Relaxed structures: P63mc CdSe(11-20) on Fm-3m Na2Se(110)

2 cells of CdSe(11-20) on 3 of Na2Se(110), with [0001] along [001]; the film is strained by −4.4% and −4.7% in the plane and +5.5% along its normal. The learned potential PET-MAD placed the film on the substrate, for up to three pairs of terminations. DFT then relaxed up to 6 Å on each side of the interface, with the rest of the substrate held and the rest of the film rigid, and the same atoms of each slab alone.

The interface (44 Cd, 48 Na and 68 Se atoms), relaxed in r2SCAN+rVV10:
160
Lattice="0 6.7356 0 -14.2883 0 0 0 0 56" pbc="T T F"
Na -14.284 1.824 6.896
Na -9.521 1.824 6.896
Na -4.758 1.824 6.896
Se -11.902 3.365 6.903
Se -7.139 3.365 6.903
Se -2.377 3.365 6.903
Na -14.284 4.904 6.903
Na -9.521 4.904 6.903
Na -4.758 4.904 6.903
Se -9.527 0.001 9.143
Se -4.764 0.001 9.143
Se -0.001 0.001 9.143
Na -11.907 1.697 9.232
Na -7.145 1.697 9.232
Na -2.382 1.697 9.232
Na -11.909 5.037 9.228
Na -7.146 5.037 9.228
Na -2.384 5.037 9.228
Na -9.526 1.684 11.593
Na -4.763 1.684 11.593
Na 0 1.684 11.593
Se -11.907 3.368 11.593
Se -7.144 3.368 11.593
Se -2.381 3.368 11.593
Na -9.526 5.052 11.593
Na -4.763 5.052 11.593
Na 0 5.052 11.593
Se -9.526 0 13.975
Se -4.763 0 13.975
Se 0 0 13.975
Na -11.907 1.684 13.975
Na -7.144 1.684 13.975
Na -2.381 1.684 13.975
Na -11.907 5.052 13.975
Na -7.144 5.052 13.975
Na -2.381 5.052 13.975
Na -9.526 1.684 16.356
Na -4.763 1.684 16.356
Na 0 1.684 16.356
Se -11.907 3.368 16.356
Se -7.144 3.368 16.356
Se -2.381 3.368 16.356
Na -9.526 5.052 16.356
Na -4.763 5.052 16.356
Na 0 5.052 16.356
Se -9.526 0 18.738
Se -4.763 0 18.738
Se 0 0 18.738
Na -11.907 1.684 18.738
Na -7.144 1.684 18.738
Na -2.381 1.684 18.738
Na -11.907 5.052 18.738
Na -7.144 5.052 18.738
Na -2.381 5.052 18.738
Na -0.014 1.696 21.013
Na -14.286 4.991 20.979
Na -9.542 1.725 21.148
Na -4.73 1.715 21.09
Se -2.392 3.338 21.08
Na -4.733 5.01 21.08
Se -11.894 3.365 21.167
Na -9.551 5.05 21.183
Se -7.139 3.389 21.293
Se -0.084 6.691 23.136
Se -4.585 0.001 23.346
Na -2.268 5.06 23.34
Se -9.563 0.06 23.532
Na -12.054 1.606 23.516
Na -12.055 5.12 23.547
Na -7.135 1.628 23.643
Na -2.256 1.693 23.555
Na -7.125 5.224 23.674
Se -10.178 3.712 25.877
Se -3.283 3.671 25.862
Cd -4.129 6.208 25.93
Cd -10.289 6.384 26.073
Se -12.858 0.444 26.184
Se -6.555 0.435 26.331
Cd -5.43 2.673 26.832
Cd -12.33 2.805 26.964
Se -2.574 0.334 28.084
Cd -2.253 2.952 28.218
Cd -14.254 6.502 28.233
Cd -9.363 3.061 28.326
Se -9.677 0.454 28.542
Se -14.105 3.87 28.486
Se -6.898 3.906 28.578
Cd -7.179 6.546 28.779
Se -10.527 3.799 30.641
Se -3.248 3.78 30.572
Cd -3.327 6.41 30.552
Se -13.338 0.449 30.652
Cd -13.029 3.047 30.753
Cd -5.768 3.108 30.802
Cd -10.849 6.402 30.755
Se -5.823 0.483 30.855
Se -9.619 0.441 32.972
Se -2.475 0.441 32.972
Cd -9.529 3.054 32.972
Cd -2.385 3.054 32.972
Se -14.175 3.808 32.971
Se -7.031 3.808 32.971
Cd -14.265 6.421 32.972
Cd -7.12 6.421 32.972
Se -13.191 0.441 35.255
Se -6.047 0.441 35.255
Cd -13.101 3.054 35.255
Cd -5.957 3.054 35.255
Se -10.603 3.808 35.254
Se -3.459 3.808 35.254
Cd -10.693 6.421 35.254
Cd -3.548 6.421 35.254
Se -9.619 0.441 37.538
Se -2.475 0.441 37.538
Cd -9.529 3.054 37.538
Cd -2.385 3.054 37.538
Se -14.175 3.808 37.537
Se -7.031 3.808 37.537
Cd -14.265 6.421 37.537
Cd -7.12 6.421 37.537
Se -13.191 0.441 39.82
Se -6.047 0.441 39.82
Cd -13.101 3.054 39.821
Cd -5.957 3.054 39.821
Se -10.603 3.808 39.819
Se -3.459 3.808 39.819
Cd -10.693 6.421 39.82
Cd -3.548 6.421 39.82
Se -9.619 0.441 42.103
Se -2.475 0.441 42.103
Cd -9.529 3.054 42.103
Cd -2.385 3.054 42.103
Se -14.175 3.808 42.102
Se -7.031 3.808 42.102
Cd -14.265 6.421 42.103
Cd -7.12 6.421 42.103
Cd -13.037 3.029 44.328
Cd -5.893 3.029 44.328
Cd -10.752 6.398 44.33
Cd -3.608 6.398 44.33
Se -13.253 0.419 44.42
Se -6.109 0.419 44.42
Se -10.54 3.789 44.421
Se -3.396 3.789 44.421
Se -9.694 0.443 46.606
Se -2.55 0.443 46.606
Se -14.102 3.812 46.601
Se -6.958 3.812 46.601
Cd -9.477 3.081 46.767
Cd -2.333 3.081 46.767
Cd -7.171 6.45 46.764
Cd -0.027 6.45 46.764
Cd -12.63 2.671 48.432
Cd -5.486 2.671 48.432
Cd -11.163 6.042 48.44
Cd -4.019 6.042 48.44
Se -13.4 0.337 49.131
Se -6.256 0.337 49.131
Se -10.397 3.706 49.132
Se -3.253 3.706 49.132

The strained slab of P63mc CdSe(11-20) alone (44 Cd and 44 Se atoms), relaxed in r2SCAN+rVV10:
88
Lattice="0 6.7356 0 -14.2883 0 0 0 0 38.4" pbc="T T F"
Se -13.396 0.342 7.606
Se -6.251 0.342 7.606
Se -10.387 3.711 7.605
Se -3.243 3.711 7.605
Cd -12.622 2.675 8.306
Cd -5.478 2.675 8.306
Cd -11.158 6.046 8.299
Cd -4.014 6.046 8.299
Cd -9.469 3.083 9.97
Cd -2.324 3.083 9.97
Cd -7.166 6.452 9.974
Cd -0.022 6.452 9.974
Se -9.688 0.446 10.133
Se -2.544 0.446 10.133
Se -14.095 3.815 10.137
Se -6.951 3.815 10.137
Se -13.247 0.422 12.319
Se -6.103 0.422 12.319
Se -10.532 3.791 12.318
Se -3.388 3.791 12.318
Cd -13.029 3.031 12.41
Cd -5.885 3.031 12.41
Cd -10.747 6.4 12.41
Cd -3.602 6.4 12.41
Se -9.613 0.444 14.636
Se -2.469 0.444 14.636
Cd -9.523 3.058 14.636
Cd -2.379 3.058 14.636
Se -14.169 3.812 14.635
Se -7.025 3.812 14.635
Cd -14.258 6.425 14.635
Cd -7.114 6.425 14.635
Se -13.185 0.444 16.919
Se -6.041 0.444 16.919
Cd -13.095 3.058 16.919
Cd -5.951 3.058 16.919
Se -10.597 3.812 16.918
Se -3.453 3.812 16.918
Cd -10.686 6.425 16.918
Cd -3.542 6.425 16.918
Se -9.613 0.444 19.201
Se -2.469 0.444 19.201
Cd -9.523 3.058 19.202
Cd -2.379 3.058 19.202
Se -14.169 3.812 19.201
Se -7.025 3.812 19.201
Cd -14.258 6.425 19.201
Cd -7.114 6.425 19.201
Se -13.185 0.444 21.484
Se -6.041 0.444 21.484
Cd -13.095 3.058 21.485
Cd -5.951 3.058 21.485
Se -10.597 3.812 21.483
Se -3.453 3.812 21.483
Cd -10.686 6.425 21.484
Cd -3.542 6.425 21.484
Se -9.613 0.444 23.767
Se -2.469 0.444 23.767
Cd -9.523 3.058 23.767
Cd -2.379 3.058 23.767
Se -14.169 3.812 23.766
Se -7.025 3.812 23.766
Cd -14.258 6.425 23.767
Cd -7.114 6.425 23.767
Cd -13.031 3.032 25.992
Cd -5.887 3.032 25.992
Cd -10.746 6.401 25.994
Cd -3.602 6.401 25.994
Se -13.246 0.422 26.084
Se -6.102 0.422 26.084
Se -10.534 3.792 26.085
Se -3.39 3.792 26.085
Se -9.688 0.447 28.27
Se -2.544 0.447 28.27
Se -14.096 3.815 28.265
Se -6.952 3.815 28.265
Cd -9.471 3.084 28.431
Cd -2.326 3.084 28.431
Cd -7.165 6.453 28.427
Cd -0.021 6.453 28.427
Cd -12.624 2.674 30.096
Cd -5.48 2.674 30.096
Cd -11.157 6.045 30.103
Cd -4.013 6.045 30.103
Se -13.394 0.34 30.795
Se -6.25 0.34 30.795
Se -10.391 3.709 30.795
Se -3.247 3.709 30.795
